Relaxed structures from a DFT study of Cl substituting for Ru at the coincidence interface of RuAl(110) with Ti(0001)

They can include metastable forms and reference structures, such as a clean host or a free molecule. Learned potentials proposed many of the starting structures, and made any amorphous part.

A periodic cell (Al60ClRu59Ti72), relaxed in r2SCAN with the first 38 atoms held:
192
Lattice="8.9482 4.2182 0 -2.9827 12.6547 0 -0.1492 -0.9537 22.2344" pbc="T T T"
Ti 2.856 1.254 19.24
Ti 2.778 13.701 19.25
Ti -0.05 1.439 19.283
Ti -1.22 3.969 19.327
Ti 4.975 8.47 19.323
Ti 6.72 10.925 19.283
Ti 3.974 11.203 19.319
Ti 5.659 13.474 19.33
Ti 6.041 5.853 19.366
Ti 3.259 6.085 19.406
Ti 0.498 6.358 19.377
Ti 2.273 8.807 19.404
Ti -0.477 9.043 19.405
Ti 7.348 3.346 19.546
Ti 4.458 3.516 19.536
Ti 1.592 3.727 19.467
Ti 1.17 11.446 19.471
Ti -1.696 11.624 19.53
Ru 5.856 7.551 21.419
Ru 5.816 11.782 21.43
Ru -0.094 3.385 21.458
Ru 2.894 3.369 21.535
Ru -0.136 7.584 21.454
Ru 2.866 7.565 21.456
Ru -0.166 11.747 21.544
Ru 2.815 11.728 21.479
Ru -0.139 -0.886 21.566
Ru 5.859 3.344 21.566
Al 1.38 1.241 21.705
Al 4.337 1.221 21.696
Al -1.605 5.46 21.748
Al 4.301 13.88 21.736
Al 4.407 5.44 21.793
Al 7.379 5.45 21.752
Al 1.424 5.458 21.792
Al -1.681 9.682 21.786
Al 1.304 9.677 21.804
Al 4.324 9.673 21.759
Ru 0.032 2.179 1.516
Ru 2.997 2.169 1.503
Al 1.515 4.284 1.505
Al 4.498 4.276 1.531
Al 7.471 4.277 1.539
Ru 0.015 6.388 1.535
Ru 6.003 6.394 1.541
Al -1.496 8.495 1.492
Al 1.502 8.498 1.499
Al 4.495 8.501 1.488
Al 7.482 8.504 1.482
Ru 2.99 10.604 1.548
Ru 5.978 10.604 1.527
Al -1.487 12.716 1.537
Al 1.493 12.712 1.517
Al 4.469 12.71 1.493
Ru 2.982 14.811 1.512
Ru 5.954 14.814 1.538
Ru 3.015 6.389 1.556
Ru -0.009 10.602 1.562
Ru 0.004 0.043 3.628
Al 1.5 2.156 3.643
Al 4.476 2.153 3.642
Ru 0.008 4.27 3.603
Ru 2.992 4.263 3.617
Ru 5.977 4.262 3.623
Al 7.481 6.375 3.64
Ru -0.004 8.481 3.606
Ru 2.989 8.484 3.605
Ru 5.976 8.487 3.599
Ru -0.001 12.7 3.63
Ru 2.98 12.695 3.62
Ru 5.959 12.696 3.607
Al -1.489 6.375 3.656
Al 1.497 6.375 3.657
Al 4.489 6.374 3.659
Al -1.502 10.588 3.667
Al 1.489 10.588 3.669
Al 4.475 10.589 3.661
Al 4.465 14.805 3.654
Ru -0.005 2.143 5.746
Ru 2.977 2.143 5.743
Al 7.454 4.247 5.737
Al 1.487 4.256 5.701
Al 4.488 4.258 5.714
Ru 5.986 6.364 5.73
Al -1.506 8.471 5.709
Al 1.484 8.471 5.705
Al 4.478 8.466 5.7
Al 7.46 8.478 5.702
Al -1.507 12.688 5.737
Al 1.475 12.685 5.726
Al 4.46 12.685 5.715
Ru -0.002 6.367 5.756
Ru 2.975 6.364 5.756
Ru -0.012 10.578 5.767
Ru 2.973 10.575 5.766
Ru 5.959 10.578 5.759
Ru 2.976 14.797 5.754
Ru 5.954 14.796 5.761
Al 1.47 2.119 7.837
Al 4.464 2.109 7.833
Ru 0.001 4.242 7.814
Ru 2.989 4.235 7.823
Al 4.495 6.358 7.774
Ru -0.013 8.461 7.824
Ru 2.977 8.473 7.837
Ru 5.956 8.452 7.826
Ru 2.951 12.656 7.84
Ru 5.94 12.68 7.831
Ru -0.032 0.015 7.879
Ru 5.95 4.259 7.88
Al 7.442 6.347 7.857
Al -1.502 6.353 7.855
Al 1.484 6.353 7.872
Al -1.518 10.569 7.877
Al 1.46 10.564 7.891
Al 4.47 10.576 7.878
Ru -0.035 12.669 7.86
Al 4.449 14.782 7.855
Al 1.477 4.196 9.818
Al 1.405 8.426 9.846
Al 7.486 8.422 9.812
Al -1.535 8.482 9.826
Al 4.566 8.585 9.836
Al 4.399 12.638 9.835
Al 4.535 4.077 9.859
Al 7.426 4.23 9.941
Al -1.548 12.669 9.902
Al 1.426 12.665 9.853
Ru 2.949 2.14 10.041
Ru -0.02 2.132 10.055
Ru -0.058 6.296 10.145
Ru 2.962 14.71 10.056
Ru 5.904 14.745 10.112
Ru 5.936 6.391 10.183
Ru 2.93 10.485 10.19
Ru -0.052 10.561 10.177
Ru 5.998 10.61 10.157
Cl 3.5 6.241 10.714
Ti 4.42 2.073 12.072
Ti 1.511 2.229 12.085
Ti 7.592 6.594 12.118
Ti 4.333 14.537 12.12
Ti 0.309 4.788 12.242
Ti -0.638 7.47 12.232
Ti 6.524 9.291 12.225
Ti -1.755 10.113 12.196
Ti 5.539 12.003 12.23
Ti 2.724 12.224 12.241
Ti 3.83 9.659 12.331
Ti 1.07 9.838 12.28
Ti -0.118 12.403 12.304
Ti -0.046 -0.069 12.38
Ti 5.995 4.342 12.413
Ti 3.114 4.499 12.388
Ti 2.054 7.179 12.392
Ti 4.894 6.997 12.511
Ti 2.94 1.369 14.505
Ti 0.117 1.569 14.545
Ti 5.633 13.556 14.533
Ti 2.786 13.796 14.507
Ti 1.715 3.853 14.627
Ti -1.104 4.057 14.564
Ti 6.28 5.958 14.642
Ti 0.592 6.425 14.618
Ti 2.307 8.778 14.617
Ti -0.504 9.047 14.551
Ti 6.769 10.921 14.566
Ti 3.961 11.218 14.593
Ti 1.181 11.418 14.599
Ti -1.639 11.641 14.635
Ti 7.423 3.416 14.662
Ti 4.567 3.648 14.669
Ti 3.394 6.17 14.669
Ti 5.096 8.612 14.695
Ti 4.355 1.987 16.985
Ti 1.496 2.206 16.998
Ti 7.618 6.65 17.006
Ti -0.756 7.432 17.01
Ti 6.526 9.297 17.029
Ti 3.698 9.55 17.027
Ti 0.909 9.776 17.042
Ti -1.891 9.979 17.027
Ti 5.366 11.874 16.98
Ti 2.533 12.087 17.023
Ti 4.229 14.411 17.003
Ti -0.115 -0.167 17.098
Ti 5.995 4.273 17.134
Ti 3.167 4.521 17.126
Ti 0.363 4.791 17.069
Ti 4.823 6.885 17.055
Ti 2.037 7.165 17.07
Ti -0.272 12.282 17.065

A periodic cell (Al60ClRu59Ti72), relaxed in r2SCAN with the first 38 atoms held:
192
Lattice="8.9482 4.2182 0 -2.9827 12.6547 0 -0.1492 -0.9537 22.2344" pbc="T T T"
Ti 2.856 1.254 19.24
Ti 2.778 13.701 19.25
Ti -0.05 1.439 19.283
Ti -1.22 3.969 19.327
Ti 4.975 8.47 19.323
Ti 6.72 10.925 19.283
Ti 3.974 11.203 19.319
Ti 5.659 13.474 19.33
Ti 6.041 5.853 19.366
Ti 3.259 6.085 19.406
Ti 0.498 6.358 19.377
Ti 2.273 8.807 19.404
Ti -0.477 9.043 19.405
Ti 7.348 3.346 19.546
Ti 4.458 3.516 19.536
Ti 1.592 3.727 19.467
Ti 1.17 11.446 19.471
Ti -1.696 11.624 19.53
Ru 5.856 7.551 21.419
Ru 5.816 11.782 21.43
Ru -0.094 3.385 21.458
Ru 2.894 3.369 21.535
Ru -0.136 7.584 21.454
Ru 2.866 7.565 21.456
Ru -0.166 11.747 21.544
Ru 2.815 11.728 21.479
Ru -0.139 -0.886 21.566
Ru 5.859 3.344 21.566
Al 1.38 1.241 21.705
Al 4.337 1.221 21.696
Al -1.605 5.46 21.748
Al 4.301 13.88 21.736
Al 4.407 5.44 21.793
Al 7.379 5.45 21.752
Al 1.424 5.458 21.792
Al -1.681 9.682 21.786
Al 1.304 9.677 21.804
Al 4.324 9.673 21.759
Ru 0.046 2.213 1.519
Ru 3.012 2.203 1.498
Al 1.532 4.315 1.511
Al 4.514 4.309 1.532
Al 7.487 4.31 1.54
Ru 0.035 6.421 1.538
Ru 6.02 6.431 1.545
Al -1.474 8.525 1.492
Al 1.523 8.529 1.498
Al 4.519 8.532 1.492
Al 7.503 8.534 1.491
Ru 3.01 10.637 1.548
Ru 5.999 10.638 1.529
Al -1.471 12.748 1.533
Al 1.514 12.743 1.506
Al 4.493 12.74 1.486
Ru 2.998 14.847 1.509
Ru 5.97 14.848 1.538
Ru 3.032 6.425 1.558
Ru 0.009 10.634 1.56
Ru 0.036 0.106 3.623
Al 1.542 2.216 3.642
Al 4.503 2.214 3.627
Ru 0.049 4.325 3.619
Ru 3.025 4.327 3.623
Ru 6.001 4.324 3.624
Ru 0.039 8.54 3.605
Ru 3.03 8.544 3.607
Ru 6.017 8.549 3.611
Ru 0.039 12.755 3.613
Ru 3.02 12.757 3.607
Ru 5.999 12.756 3.605
Al -1.448 6.434 3.661
Al 1.535 6.436 3.664
Al 4.528 6.439 3.666
Al 7.508 6.437 3.656
Al -1.465 10.649 3.663
Al 1.53 10.648 3.666
Al 4.519 10.65 3.663
Al 4.504 14.868 3.65
Ru 0.057 2.236 5.746
Ru 3.039 2.236 5.745
Al 1.553 4.344 5.734
Al 4.521 4.348 5.735
Al 7.489 4.337 5.718
Al -1.441 8.561 5.705
Al 1.548 8.562 5.706
Al 4.537 8.565 5.712
Al 7.522 8.564 5.721
Al -1.44 12.775 5.708
Al 1.537 12.772 5.709
Al 4.517 12.783 5.705
Ru 3.009 14.887 5.729
Ru 0.057 6.453 5.764
Ru 3.037 6.455 5.762
Ru 6.019 6.455 5.759
Ru 0.047 10.663 5.76
Ru 3.036 10.672 5.763
Ru 6.022 10.674 5.765
Ru 6.016 14.884 5.76
Ru 0.044 0.14 7.826
Al 1.566 2.257 7.838
Al 7.518 6.485 7.832
Ru 0.059 8.57 7.821
Ru 3.053 8.569 7.826
Ru 6.048 8.594 7.84
Ru 0.052 12.786 7.819
Ru 3.04 12.799 7.834
Ru 6.015 12.777 7.839
Al 4.498 14.894 7.78
Al 4.535 2.248 7.859
Ru 6.025 4.336 7.877
Ru 0.085 4.363 7.862
Ru 3.061 4.363 7.878
Al -1.41 6.466 7.889
Al 1.562 6.462 7.879
Al 4.545 6.47 7.855
Al -1.438 10.678 7.877
Al 1.548 10.677 7.862
Al 4.526 10.671 7.879
Al 7.447 4.523 9.846
Al 1.578 8.536 9.825
Al -1.359 8.586 9.845
Al 4.598 8.605 9.828
Al 4.422 12.653 9.845
Al -1.425 12.837 9.816
Al 1.506 12.818 9.823
Al 1.595 4.368 9.908
Al 4.55 4.372 9.93
Al 7.579 8.587 9.859
Ru 0.082 2.246 10.04
Ru 3.051 2.256 10.064
Ru 3.096 6.513 10.108
Ru 6.037 6.548 10.057
Ru 0.103 6.475 10.166
Ru 2.992 10.612 10.159
Ru 0.09 10.715 10.158
Ru 6.065 10.747 10.177
Ru 3.053 14.863 10.188
Cl 5.519 15.011 10.735
Ti 4.373 1.966 12.133
Ti 1.507 2.157 12.08
Ti 7.554 6.538 12.068
Ti 4.663 6.717 12.122
Ti 1.823 6.905 12.227
Ti 3.462 9.285 12.219
Ti 0.727 9.568 12.238
Ti 2.498 12.004 12.239
Ti -0.248 12.256 12.234
Ti 0.191 4.659 12.337
Ti -0.973 7.181 12.317
Ti 6.287 9.086 12.251
Ti 5.204 11.602 12.338
Ti -0.097 -0.118 12.366
Ti 5.997 4.257 12.374
Ti 3.102 4.439 12.384
Ti -1.954 9.823 12.358
Ti 4.108 14.302 12.495
Ti 2.812 1.228 14.505
Ti 0.011 1.485 14.524
Ti 6.124 5.909 14.544
Ti 4.525 3.525 14.639
Ti 1.655 3.756 14.625
Ti 3.313 6.11 14.588
Ti 0.505 6.308 14.624
Ti 7.743 8.198 14.592
Ti 4.936 8.442 14.585
Ti 2.133 8.629 14.613
Ti -0.643 8.885 14.632
Ti 6.636 10.747 14.622
Ti 3.782 11.005 14.599
Ti 1.008 11.24 14.61
Ti -1.797 11.494 14.605
Ti 5.521 13.332 14.611
Ti 2.604 13.573 14.596
Ti 7.338 3.362 14.686
Ti 4.3 1.946 16.992
Ti 1.444 2.161 16.997
Ti 7.561 6.576 16.984
Ti 4.775 6.839 17.008
Ti -0.81 7.352 17.025
Ti 6.444 9.214 17.035
Ti 3.648 9.47 17.014
Ti 0.867 9.704 17.04
Ti -1.936 9.925 17.039
Ti 5.304 11.813 16.997
Ti 2.482 12.019 17.03
Ti -0.315 12.23 17.049
Ti 4.185 14.372 17.028
Ti -0.141 -0.211 17.097
Ti 5.951 4.236 17.12
Ti 3.131 4.474 17.117
Ti 0.314 4.732 17.082
Ti 1.981 7.096 17.052

A periodic cell (Al60ClRu59Ti72), relaxed in r2SCAN with the first 38 atoms held:
192
Lattice="8.9482 4.2182 0 -2.9827 12.6547 0 -0.1492 -0.9537 22.2344" pbc="T T T"
Ti 2.856 1.254 19.24
Ti 2.778 13.701 19.25
Ti -0.05 1.439 19.283
Ti -1.22 3.969 19.327
Ti 4.975 8.47 19.323
Ti 6.72 10.925 19.283
Ti 3.974 11.203 19.319
Ti 5.659 13.474 19.33
Ti 6.041 5.853 19.366
Ti 3.259 6.085 19.406
Ti 0.498 6.358 19.377
Ti 2.273 8.807 19.404
Ti -0.477 9.043 19.405
Ti 7.348 3.346 19.546
Ti 4.458 3.516 19.536
Ti 1.592 3.727 19.467
Ti 1.17 11.446 19.471
Ti -1.696 11.624 19.53
Ru 5.856 7.551 21.419
Ru 5.816 11.782 21.43
Ru -0.094 3.385 21.458
Ru 2.894 3.369 21.535
Ru -0.136 7.584 21.454
Ru 2.866 7.565 21.456
Ru -0.166 11.747 21.544
Ru 2.815 11.728 21.479
Ru -0.139 -0.886 21.566
Ru 5.859 3.344 21.566
Al 1.38 1.241 21.705
Al 4.337 1.221 21.696
Al -1.605 5.46 21.748
Al 4.301 13.88 21.736
Al 4.407 5.44 21.793
Al 7.379 5.45 21.752
Al 1.424 5.458 21.792
Al -1.681 9.682 21.786
Al 1.304 9.677 21.804
Al 4.324 9.673 21.759
Ru 0.035 2.19 1.521
Ru 3.007 2.179 1.498
Al 1.511 4.295 1.49
Al 4.541 4.288 1.491
Ru 0.021 6.403 1.538
Ru 6.014 6.41 1.543
Al -1.483 8.508 1.514
Al 1.497 8.511 1.511
Al 4.481 8.518 1.464
Al 7.493 8.518 1.468
Ru 5.984 10.624 1.529
Al 1.494 12.722 1.517
Al 4.484 12.723 1.495
Ru 2.995 14.821 1.514
Ru 5.962 14.834 1.55
Al 7.487 4.29 1.557
Ru 3.022 6.404 1.552
Ru -0.006 10.607 1.567
Ru 2.992 10.621 1.55
Al -1.484 12.726 1.55
Ru 3.071 4.286 3.523
Ru 5.952 8.519 3.543
Al 1.527 2.18 3.635
Al 4.5 2.163 3.645
Ru 0.015 4.292 3.609
Ru 5.991 4.29 3.636
Ru 2.992 8.51 3.608
Ru 0.012 12.718 3.636
Ru 2.994 12.72 3.613
Ru 5.972 12.723 3.625
Ru 0.018 0.098 3.669
Al -1.48 6.401 3.668
Al 1.521 6.399 3.654
Al 4.509 6.409 3.667
Al 7.479 6.402 3.665
Ru 0.01 8.476 3.651
Al -1.491 10.61 3.683
Al 1.49 10.604 3.677
Al 4.481 10.623 3.667
Al 4.486 14.841 3.667
Al 1.701 4.288 5.457
Al 7.34 8.513 5.559
Al 4.49 4.291 5.722
Al -1.467 8.487 5.742
Al 1.5 8.503 5.745
Al 4.488 8.52 5.685
Al 1.506 12.714 5.719
Al 4.466 12.724 5.718
Ru 2.997 2.169 5.765
Ru 0.037 2.253 5.8
Al 7.468 4.302 5.765
Ru 0.047 6.324 5.813
Ru 3.005 6.412 5.775
Ru 5.977 6.409 5.777
Ru 0.005 10.602 5.787
Ru 2.985 10.612 5.772
Ru 5.973 10.617 5.781
Al -1.497 12.719 5.756
Ru 2.988 14.841 5.764
Ru 5.971 14.83 5.782
Cl 0.404 4.325 7.379
Ru 6.016 8.511 7.82
Ru 2.967 12.725 7.846
Ru 5.946 12.769 7.84
Ru -0.021 0.069 7.913
Al 1.598 1.996 7.882
Al 4.456 2.16 7.864
Ru 2.896 4.296 7.857
Ru 5.893 4.264 7.895
Al 7.387 6.295 7.875
Al 4.481 6.394 7.888
Al -1.555 6.495 7.89
Al 1.629 6.583 7.932
Ru 0.015 8.494 7.9
Ru 3.053 8.563 7.861
Al -1.497 10.609 7.904
Al 1.512 10.591 7.908
Al 4.498 10.657 7.891
Ru 0.022 12.652 7.86
Al 4.445 14.851 7.882
Al 4.572 8.5 9.842
Al 7.557 8.481 9.825
Al 4.425 12.731 9.844
Al 4.466 4.298 9.939
Al 7.41 4.27 9.931
Al -1.563 8.516 9.865
Al 1.555 8.525 9.907
Al -1.494 12.686 9.899
Al 1.439 12.713 9.871
Al 1.614 4.297 10.03
Ru 0.036 2.184 10.087
Ru 2.963 2.161 10.07
Ru 6.021 6.433 10.094
Ru 6.002 10.581 10.147
Ru 2.935 14.805 10.098
Ru 0.003 6.406 10.218
Ru 3.027 6.455 10.155
Ru -0.013 10.566 10.215
Ru 3.006 10.624 10.191
Ru 5.924 14.811 10.161
Ti 4.403 2.017 12.116
Ti 1.502 2.197 12.124
Ti 7.574 6.571 12.126
Ti 4.731 6.764 12.191
Ti 6.394 9.176 12.213
Ti 3.648 9.412 12.24
Ti 5.419 11.876 12.236
Ti 2.664 12.147 12.239
Ti 4.293 14.486 12.155
Ti 0.209 4.728 12.294
Ti -0.763 7.364 12.268
Ti 0.968 9.803 12.346
Ti -1.822 10.035 12.275
Ti -0.153 12.366 12.303
Ti -0.05 -0.109 12.355
Ti 5.992 4.289 12.399
Ti 3.126 4.495 12.429
Ti 1.949 7 12.354
Ti 2.896 1.314 14.532
Ti 0.055 1.519 14.54
Ti 5.56 13.46 14.538
Ti 2.757 13.722 14.521
Ti 1.677 3.822 14.638
Ti -1.143 4.023 14.595
Ti 6.179 5.942 14.576
Ti 3.38 6.156 14.645
Ti 0.546 6.364 14.644
Ti 5.018 8.474 14.59
Ti 2.224 8.712 14.638
Ti -0.573 8.974 14.595
Ti 6.705 10.836 14.572
Ti 3.897 11.081 14.56
Ti 1.105 11.374 14.633
Ti -1.691 11.599 14.638
Ti 7.404 3.376 14.65
Ti 4.547 3.59 14.679
Ti 4.339 1.959 16.99
Ti 1.473 2.19 16.998
Ti 7.588 6.618 16.997
Ti 4.806 6.87 17.025
Ti -0.784 7.396 17.017
Ti 6.479 9.262 17.016
Ti 3.685 9.509 17.006
Ti -1.91 9.958 17.039
Ti 5.34 11.853 16.974
Ti 2.527 12.057 17.017
Ti 4.212 14.401 17.008
Ti -0.126 -0.186 17.1
Ti 5.983 4.26 17.123
Ti 3.15 4.498 17.132
Ti 0.34 4.768 17.084
Ti 2.009 7.134 17.073
Ti 0.891 9.746 17.05
Ti -0.288 12.262 17.071

A periodic cell (Al60ClRu59Ti72), relaxed in r2SCAN with the first 38 atoms held:
192
Lattice="8.9482 4.2182 0 -2.9827 12.6547 0 -0.1492 -0.9537 22.2344" pbc="T T T"
Ti 2.856 1.254 19.24
Ti 2.778 13.701 19.25
Ti -0.05 1.439 19.283
Ti -1.22 3.969 19.327
Ti 4.975 8.47 19.323
Ti 6.72 10.925 19.283
Ti 3.974 11.203 19.319
Ti 5.659 13.474 19.33
Ti 6.041 5.853 19.366
Ti 3.259 6.085 19.406
Ti 0.498 6.358 19.377
Ti 2.273 8.807 19.404
Ti -0.477 9.043 19.405
Ti 7.348 3.346 19.546
Ti 4.458 3.516 19.536
Ti 1.592 3.727 19.467
Ti 1.17 11.446 19.471
Ti -1.696 11.624 19.53
Ru 5.856 7.551 21.419
Ru 5.816 11.782 21.43
Ru -0.094 3.385 21.458
Ru 2.894 3.369 21.535
Ru -0.136 7.584 21.454
Ru 2.866 7.565 21.456
Ru -0.166 11.747 21.544
Ru 2.815 11.728 21.479
Ru -0.139 -0.886 21.566
Ru 5.859 3.344 21.566
Al 1.38 1.241 21.705
Al 4.337 1.221 21.696
Al -1.605 5.46 21.748
Al 4.301 13.88 21.736
Al 4.407 5.44 21.793
Al 7.379 5.45 21.752
Al 1.424 5.458 21.792
Al -1.681 9.682 21.786
Al 1.304 9.677 21.804
Al 4.324 9.673 21.759
Ru 0.039 2.192 1.518
Ru 3.007 2.183 1.502
Al 1.527 4.295 1.509
Al 4.506 4.289 1.538
Al 7.479 4.29 1.544
Ru 0.027 6.401 1.531
Ru 6.013 6.406 1.544
Al -1.482 8.507 1.497
Al 1.512 8.51 1.499
Al 4.506 8.513 1.491
Al 7.494 8.515 1.489
Ru 3 10.617 1.545
Ru 5.989 10.618 1.524
Al -1.48 12.729 1.538
Al 1.504 12.725 1.515
Al 4.48 12.722 1.491
Ru 2.99 14.828 1.513
Ru 5.961 14.828 1.537
Ru 3.025 6.401 1.557
Ru -0.001 10.615 1.558
Ru 0.018 0.07 3.632
Al 1.525 2.179 3.642
Al 4.49 2.179 3.645
Ru 0.035 4.289 3.609
Ru 3.009 4.288 3.629
Ru 5.991 4.286 3.634
Al -1.458 6.397 3.642
Ru 0.02 8.506 3.61
Ru 3.006 8.505 3.607
Ru 5.996 8.509 3.604
Al 4.495 10.613 3.65
Ru 0.017 12.723 3.625
Ru 3 12.725 3.617
Ru 5.978 12.72 3.606
Al 1.513 6.399 3.659
Al 4.51 6.398 3.663
Al 7.495 6.399 3.651
Al -1.489 10.612 3.66
Al 1.505 10.614 3.659
Al 4.487 14.831 3.656
Ru 0.035 2.175 5.746
Al 1.52 4.293 5.735
Al 4.503 4.289 5.746
Ru 6 6.398 5.745
Al -1.475 8.508 5.706
Al 1.521 8.509 5.722
Al 4.49 8.508 5.709
Al 7.509 8.505 5.701
Ru 3 10.615 5.742
Ru 6.004 10.613 5.73
Al -1.477 12.722 5.735
Al 1.504 12.723 5.721
Al 4.491 12.724 5.717
Ru 3.005 2.18 5.755
Al 7.478 4.285 5.753
Ru 0.024 6.407 5.757
Ru 3.006 6.402 5.753
Ru 0.007 10.613 5.754
Ru 3.001 14.831 5.755
Ru 5.984 14.832 5.763
Al 1.509 2.178 7.849
Al 4.495 2.18 7.848
Al 1.513 6.4 7.846
Al 4.501 6.394 7.82
Al 7.509 6.384 7.826
Ru 0.008 8.511 7.841
Ru 6.022 8.495 7.787
Al 1.486 10.615 7.826
Al 4.53 10.623 7.78
Ru 5.995 12.737 7.831
Ru 0.027 0.052 7.888
Ru 0.037 4.29 7.859
Ru 3.017 4.287 7.875
Ru 5.99 4.286 7.896
Al -1.472 6.394 7.862
Ru 3.011 8.556 7.89
Al -1.462 10.616 7.894
Ru 0.005 12.717 7.855
Ru 2.985 12.689 7.856
Al 4.488 14.837 7.856
Al 1.41 8.405 9.841
Al 4.624 8.379 9.776
Al 1.454 12.795 9.838
Al 4.476 12.818 9.786
Al 1.543 4.293 9.905
Al 7.497 4.261 9.934
Al -1.479 8.483 9.864
Al 7.475 8.489 9.866
Al -1.483 12.726 9.908
Al 4.499 4.299 9.956
Ru 3.015 6.433 10.035
Ru 6.032 6.378 10.03
Ru 0.017 2.196 10.079
Ru 2.979 2.198 10.062
Ru -0.005 6.334 10.145
Ru 5.866 10.591 10.088
Ru 2.979 14.834 10.085
Ti 3.134 10.539 10.181
Ru 6.02 14.795 10.151
Ru 0.194 10.613 10.307
Ti 4.664 6.556 12.024
Ti 4.412 2.053 12.081
Ti 1.483 2.192 12.075
Ti 7.51 6.607 12.1
Ti 1.83 6.891 12.143
Ti 5.536 12.058 12.12
Ti 4.369 14.54 12.124
Ti 6.041 9.24 12.227
Ti -1.677 10.074 12.236
Ti 2.656 12.268 12.224
Ti 0.079 4.711 12.271
Ti -0.877 7.229 12.328
Ti -0.084 12.351 12.299
Ti -0.021 -0.078 12.373
Ti 6.022 4.284 12.39
Ti 3.036 4.483 12.385
Ti 1.223 9.73 12.403
Cl 3.523 8.509 13.065
Ti 3.887 10.912 14.254
Ti 2.905 1.316 14.511
Ti 0.038 1.555 14.536
Ti 5.565 13.484 14.5
Ti 2.772 13.718 14.494
Ti 1.666 3.835 14.64
Ti -1.138 4.109 14.604
Ti 6.171 5.947 14.573
Ti 3.364 6.18 14.62
Ti 0.585 6.367 14.622
Ti -0.596 8.998 14.575
Ti 6.637 10.809 14.596
Ti 7.381 3.38 14.665
Ti 4.52 3.623 14.658
Ti 1.107 11.311 14.674
Ti -1.711 11.616 14.66
Ti 5.155 8.445 14.877
Ti 2.083 8.729 14.978
Ti 5.296 11.857 16.907
Ti 4.339 1.951 16.959
Ti 1.474 2.184 16.978
Ti 7.564 6.656 16.962
Ti 4.771 6.822 17.035
Ti -0.765 7.424 16.988
Ti 3.718 9.588 16.959
Ti -1.945 9.943 17.015
Ti 2.536 12.027 16.978
Ti 4.217 14.421 17.014
Ti -0.15 -0.167 17.103
Ti 5.984 4.256 17.12
Ti 3.15 4.49 17.102
Ti 0.343 4.751 17.085
Ti 2.008 7.062 17.082
Ti 6.555 9.293 17.077
Ti 0.799 9.787 17.113
Ti -0.289 12.285 17.078
